Relaxed crystal structures

Mn2MoO4 (Fd-3m), relaxed in r2SCAN+U:
{"group": "Fd-3m", "origin": 2, "cell": {"a": 8.794}, "sites": [["Mo", "8a", 0.125, 0.125, 0.125], ["Mn", "16d", 0.5, 0.5, 0.5], ["O", "32e", 0.2524, 0.2524, 0.2524]]}

Mg2MoO4 (Fd-3m), relaxed in r2SCAN+U:
{"group": "Fd-3m", "origin": 2, "cell": {"a": 8.533}, "sites": [["Mo", "8a", 0.125, 0.125, 0.125], ["Mg", "16d", 0.5, 0.5, 0.5], ["O", "32e", 0.2562, 0.2562, 0.2562]]}

Ni2MoO4 (Fd-3m), relaxed in r2SCAN+U:
{"group": "Fd-3m", "origin": 2, "cell": {"a": 8.477}, "sites": [["Mo", "8a", 0.125, 0.125, 0.125], ["Ni", "16d", 0.5, 0.5, 0.5], ["O", "32e", 0.2563, 0.2563, 0.2563]]}

NiMo2O4 (Cc), relaxed in r2SCAN+U:
{"group": "Cc", "cell": {"a": 8.515, "b": 8.813, "c": 5.991, "beta": 132.22}, "sites": [["Ni", "4a", 0, 0.1211, 0], ["Mo", "4a", 0.007, 0.4918, 0.7243], ["Mo", "4a", 0.2585, 0.2501, 0.7486], ["O", "4a", 0.0014, 0.2487, 0.7291], ["O", "4a", 0.0206, 0.2672, 0.2698], ["O", "4a", 0.2488, 0.4903, 0.7038], ["O", "4a", 0.2649, 0.0057, 0.7428]]}
